Relaxed surfaces of GdTaO4 (C2/c)

Miller indices refer to the conventional cell with roughly a = 7.1 Å, b = 11.1 Å, c = 5.1 Å, beta = 130.2°. A slab's termination, or an adsorbate's site, needn't be the most stable one. Unless it was free, the lattice is the bulk crystal's, which may come from another functional.

A (021) slab (8 Gd, 32 O and 8 Ta atoms), relaxed in r2SCAN:
48
Lattice="6.7697 0 0 -0.2428 7.049 0 0 0 27.1723" pbc="T T F"
O 3.604 3.898 7.79
O 3.602 0.758 7.949
O 1.064 1.974 8.07
O 0.56 6.171 8.278
Ta 4.517 2.464 8.741
Gd 1.49 4.058 8.814
Ta 1.864 0.561 8.865
Gd 4.922 5.908 8.872
O 5.899 3.768 8.997
O 5.536 1.005 9.639
O 3.094 2.563 9.922
O 2.805 5.875 9.866
O 1.439 0.685 10.773
O 1.145 4.203 11.121
O 5.443 5.653 11.118
O 5.141 2.908 11.794
Ta 2.345 6.075 11.77
Gd 6.091 0.787 11.881
Ta 6.274 4.331 12.15
O 3.732 0.422 12.215
Gd 2.762 2.533 12.15
O 3.189 4.724 12.767
O 0.724 6.193 12.835
O 0.652 2.534 13.125
O 5.876 4.515 14.046
O 5.804 0.856 14.336
O 3.338 2.325 14.404
Ta 0.254 2.718 15.022
Gd 3.766 4.516 15.021
O 2.796 6.627 14.956
Gd 0.437 6.261 15.291
Ta 4.182 0.974 15.401
O 1.387 4.14 15.378
O 1.085 1.396 16.053
O 5.383 2.846 16.051
O 5.089 6.364 16.398
O 3.433 4.486 17.249
O 3.722 1.174 17.305
O 0.992 6.044 17.533
O 0.629 3.28 18.174
Gd 1.606 1.14 18.3
Ta 4.664 6.487 18.306
Gd 5.038 2.99 18.358
Ta 2.011 4.585 18.43
O 5.967 0.877 18.893
O 5.464 5.075 19.101
O 2.926 6.291 19.223
O 2.923 3.15 19.381

A (110) slab (6 Gd, 24 O and 6 Ta atoms), relaxed in r2SCAN:
36
Lattice="5.0873 0 0 2.2832 6.1617 0 0 0 28.6174" pbc="T T F"
O 0.593 0.744 7.561
Gd 4.204 2.514 7.978
O 5.103 4.662 8.203
O 2.626 4.139 8.498
Ta 3.799 5.959 8.84
O 2.821 1.198 9.115
O 5.267 2.566 9.821
Ta 6.409 4.104 9.928
O 2.577 5.907 10.372
O 5.158 5.274 10.827
O 2.454 3.303 11.195
Gd 3.791 1.316 11.274
Gd 3.568 4.853 12.518
O 4.918 2.89 12.582
O 2.234 0.933 13
O 4.783 0.295 13.285
Ta 1.007 2.185 13.831
O 2.174 3.615 14.05
O 4.676 4.892 14.569
Ta 3.56 0.16 14.788
O 4.871 2.051 15.334
O 2.332 1.412 15.618
O 7.019 5.617 16.037
Gd 3.281 3.654 16.1
Gd 0.776 1.03 17.345
O 4.396 5.204 17.423
O 1.692 3.233 17.791
O 4.273 2.6 18.247
Ta 5.528 4.402 18.69
O 6.67 5.94 18.798
O 1.745 1.148 19.504
Ta 3.051 2.548 19.778
O 4.224 4.367 20.12
O 1.747 3.845 20.415
Gd 2.645 5.993 20.641
O 3.974 1.601 21.057

A (22-1) slab (8 Gd, 32 O and 8 Ta atoms), relaxed in r2SCAN:
48
Lattice="6.5711 0 0 0.2501 7.7644 0 0 0 27.6561" pbc="T T F"
O 4.068 6.886 7.636
O 2.381 4.309 8.633
O 6.662 6.424 8.803
O 6.41 2.991 8.904
Ta 0.714 4.67 9.289
Ta 4.451 6.741 9.325
Gd 4.111 2.964 9.441
Gd 0.684 0.762 9.515
O 4.936 0.731 9.842
O 4.897 4.918 10.022
O 2.704 7.127 10.056
O 2.162 2.346 10.606
O 0.959 4.934 11.113
O 0.32 0.391 11.65
O 4.603 2.571 11.7
O 4.671 6.761 12.015
Ta 5.126 0.748 12.223
Gd 2.296 6.557 12.276
Gd 5.585 4.65 12.395
Ta 2.382 2.689 12.451
O 3.157 4.421 12.847
O 2.942 0.908 12.944
O 0.634 2.954 13.014
O 0.416 6.132 13.629
O 5.406 1.029 14.027
O 5.188 4.208 14.642
O 2.88 6.253 14.712
O 2.665 2.741 14.809
Ta 3.439 4.473 15.205
Gd 0.237 2.511 15.261
Gd 3.525 0.604 15.38
Ta 0.696 6.413 15.433
O 1.151 0.401 15.641
O 1.219 4.59 15.955
O 5.502 6.77 16.006
O 4.863 2.228 16.543
O 3.66 4.816 17.05
O 3.118 0.034 17.6
O 0.925 2.243 17.634
O 0.886 6.43 17.814
Gd 5.138 6.4 18.142
Gd 1.71 4.197 18.215
Ta 1.37 0.421 18.332
Ta 5.107 2.491 18.367
O 5.983 4.171 18.752
O 5.731 0.737 18.853
O 3.44 2.853 19.023
O 1.754 0.275 20.02

A (131) slab (10 Gd, 40 O and 10 Ta atoms), relaxed in r2SCAN:
60
Lattice="6.7697 0 0 1.8645 10.891 0 0 0 25.833" pbc="T T F"
O 0.598 0.907 7.611
O 3.678 2.468 7.788
Gd 5.197 0.707 8.277
O 1.2 3.552 8.282
Ta 1.827 1.862 8.571
O 3.563 5.553 8.556
O 3.078 0.139 9.015
Ta 4.427 3.896 9.025
O 5.524 2.287 9.614
O 5.885 5.018 9.577
Gd 1.434 5.304 9.612
O 7.304 7.513 9.675
O 3.302 8.885 9.746
Gd 4.849 7.018 10.089
O 7.624 10.334 10.069
O 3.147 3.698 10.312
O 1.413 1.535 10.437
Ta 1.632 8.708 10.624
Ta 4.453 10.486 10.827
O 2.743 6.684 11.11
O 5.362 8.917 11.355
Gd 6.096 1.244 11.632
O 3.728 0.794 11.717
O 1.123 4.694 11.85
O 2.857 10.338 11.935
O 5.13 3.287 12.169
O 5.431 6.148 12.201
Gd 2.752 2.802 12.349
O 7.976 8.342 12.493
Ta 6.245 4.582 12.852
Ta 2.389 6.309 12.981
O 0.658 2.549 13.34
Gd 5.882 8.089 13.483
O 3.203 4.743 13.632
O 3.504 7.604 13.664
O 5.777 0.553 13.898
O 7.511 6.197 13.983
O 4.906 10.096 14.115
Gd 2.539 9.646 14.2
O 3.272 1.974 14.478
O 5.892 4.207 14.722
Ta 4.182 0.405 15.005
Ta 7.002 2.183 15.208
O 7.222 9.356 15.396
O 5.488 7.194 15.521
Gd 3.785 3.873 15.743
O 1.011 0.557 15.764
O 5.332 2.006 16.086
O 1.331 3.378 16.157
Gd 7.201 5.587 16.22
O 3.111 8.604 16.218
O 2.75 5.872 16.256
Ta 4.207 6.995 16.808
O 5.556 10.752 16.817
O 5.072 5.338 17.277
Ta 6.808 9.029 17.261
O 7.434 7.338 17.551
Gd 3.437 10.184 17.555
O 4.957 8.423 18.044
O 8.036 9.983 18.221

A (11-1) slab (6 Gd, 24 O and 6 Ta atoms), relaxed in r2SCAN:
36
Lattice="5.4007 0 0 -2.455 6.0953 0 0 0 28.6134" pbc="T T F"
O 3.709 0.993 7.661
Gd 2.698 5.371 8.107
O 1.915 3.296 8.162
O -0.903 4.064 8.743
Ta 2.648 1.794 8.944
O 1.202 0.607 9.327
O 1.453 5.583 9.872
Ta -0.004 4.42 10.287
O 3.498 2.159 10.596
O 0.812 2.894 10.96
Gd -0.193 0.804 11.448
O -1.309 4.88 11.594
O 1.309 5.272 12.438
Gd 2.542 3.219 12.547
O 1.592 1.07 12.98
O 4.297 1.877 13.334
Ta -0.122 5.591 13.647
O -1.529 4.416 14.219
O 1.035 3.571 14.397
Ta -0.373 2.396 14.968
O 3.064 0.014 15.282
O 0.369 0.822 15.636
Gd 2.365 4.768 16.068
O 3.597 2.715 16.177
O 0.814 3.107 17.022
Gd 2.154 1.088 17.167
O -1.306 5.093 17.656
O 1.409 5.827 18.02
Ta -0.489 3.567 18.329
O 3.455 2.403 18.744
O 0.761 1.283 19.289
Ta 4.715 0.097 19.671
O 0.41 3.922 19.873
Gd 2.21 2.615 20.509
O 2.993 4.689 20.452
O 3.655 0.898 20.955

A (13-2) slab (12 Gd, 48 O and 12 Ta atoms), relaxed in r2SCAN:
72
Lattice="6.7697 0 0 -2.5928 11.1905 0 0 0 27.2219" pbc="T T F"
O -1.119 4.837 7.676
O 3.399 6.54 7.734
Gd -1.098 7.05 8.006
O 1.487 3.803 8.312
O 0.11 8.902 8.452
O 5.427 2.21 8.78
Ta 2.462 5.545 8.918
Ta -0.367 3.804 8.971
O 1.611 0.193 9.081
O 0.64 6.083 9.147
Gd 2.932 2.035 9.457
O 3.17 9.257 9.59
O 3.594 4.261 9.684
Gd 6.296 0.333 9.874
O 3.985 0.076 10.02
Ta 0.066 9.924 9.973
O -1.476 7.397 10.093
O 0.804 2.357 10.479
O 2.751 6.575 10.664
O -0.756 4.426 10.771
Ta 3.847 8.282 10.937
O -1.62 9.927 11.175
Gd 0.333 6.563 11.442
O 0.816 8.765 11.402
O 3.42 2.402 11.671
Gd 3.86 4.707 11.889
O 5.919 0.989 12.047
Ta 0.378 3.06 12.205
O 1.495 4.544 12.202
O 5.013 6.685 12.525
O 3.416 8.792 12.785
Ta 4.267 1.391 13.001
O 0.486 11.142 12.994
O 5.452 3.411 13.111
Gd -1.865 10.883 13.432
O 1.151 1.975 13.529
O 0.917 6.884 13.692
Gd 1.341 9.167 13.788
O 3.387 5.448 14.11
Ta 4.571 7.468 14.22
O -1.01 8.908 14.227
O 5.422 0.068 14.436
O 3.825 2.175 14.696
O 0.574 4.315 15.019
Ta 1.69 5.799 15.016
O 2.919 7.871 15.174
Gd 4.978 4.153 15.332
O -1.351 6.457 15.55
O 1.253 0.095 15.82
Gd 1.735 2.296 15.779
O 1.096 10.123 16.045
Ta 4.992 0.577 16.283
O 2.825 4.433 16.45
O 6.087 2.285 16.557
O 1.264 6.502 16.741
O 3.545 1.462 17.128
O -1.916 8.783 17.201
Ta -0.59 10.126 17.248
Gd 2.542 8.526 17.346
O 5.245 4.598 17.537
O 3.076 10.793 17.631
Gd -0.863 6.825 17.764
O 1.428 2.776 18.074
O 0.458 8.667 18.14
Ta -0.394 3.314 18.303
Ta 2.436 5.055 18.25
O 3.412 6.649 18.441
O -0.634 11.148 18.77
O 0.582 5.056 18.909
Gd 3.166 1.809 19.215
O 5.439 2.319 19.486
O 3.188 4.022 19.545

A (33-1) slab (12 Gd, 48 O and 12 Ta atoms), relaxed in r2SCAN:
72
Lattice="6.5711 0 0 -1.5175 11.8738 0 0 0 28.7052" pbc="T T F"
O 2.393 11.016 7.571
O 4.986 10.733 8.761
Gd 0.852 1.024 9.063
O 0.635 8.674 9.109
Ta 2.805 11.281 9.237
O 5.162 1.144 9.404
O 1.892 3.057 9.48
O 4.633 7.493 9.709
Ta -1.012 9.192 9.714
O 1.037 11.775 9.898
Gd 2.336 7.649 10.252
O 3.194 9.671 10.359
O 4.521 3.467 10.697
Gd 5.422 5.572 10.876
Ta 2.386 3.679 11.129
O 3.045 5.548 11.09
O 0.418 1.338 11.196
O -0.765 9.952 11.399
Ta 5.17 1.82 11.523
O 0.361 7.359 11.52
O 0.652 4.285 11.676
O 4.465 0.092 11.886
O 2.91 2.154 12.202
Gd 0.582 11.817 12.173
O 2.824 7.805 12.517
Gd 3.846 10.003 12.703
O 5.063 5.7 13.013
O 5.442 2.55 13.23
Ta 0.597 8.126 13.231
O 1.412 9.883 13.217
Ta 3.297 6.168 13.481
O 2.611 4.394 13.64
O -1.301 11.723 13.564
O 5.425 8.511 13.717
Gd 0.232 4.26 14.048
O 1.139 6.493 14.116
O 2.665 0.255 14.588
Gd 3.571 2.488 14.657
O 3.432 10.111 14.987
O 1.193 2.354 15.064
O 3.587 6.899 15.14
Ta 0.507 0.581 15.223
O 4.933 4.198 15.475
O 0.874 8.739 15.487
Ta 1.689 10.496 15.473
O 5.312 1.049 15.691
Gd 5.011 8.619 16.002
O -0.538 10.816 16.187
O 0.894 4.594 16.502
Gd 1.704 6.805 16.532
O -0.662 6.656 16.819
O 3.152 2.463 17.028
Ta 5.204 4.928 17.182
O 1.926 11.263 17.184
O 3.051 8.67 17.305
O 3.385 5.41 17.509
O 0.759 1.2 17.613
Ta 1.418 3.07 17.576
Gd 4.953 1.176 17.828
O 5.854 3.281 18.007
O -0.908 8.951 18.345
Gd -0.05 10.973 18.452
O 1.248 6.846 18.807
Ta 3.298 9.43 18.99
O 4.225 11.13 18.995
O 1.912 3.691 19.225
O 5.212 5.604 19.301
Ta -0.519 7.34 19.468
Gd 2.951 5.724 19.643
O 1.652 9.948 19.595
O 3.87 7.888 19.944
O -0.108 7.607 21.134
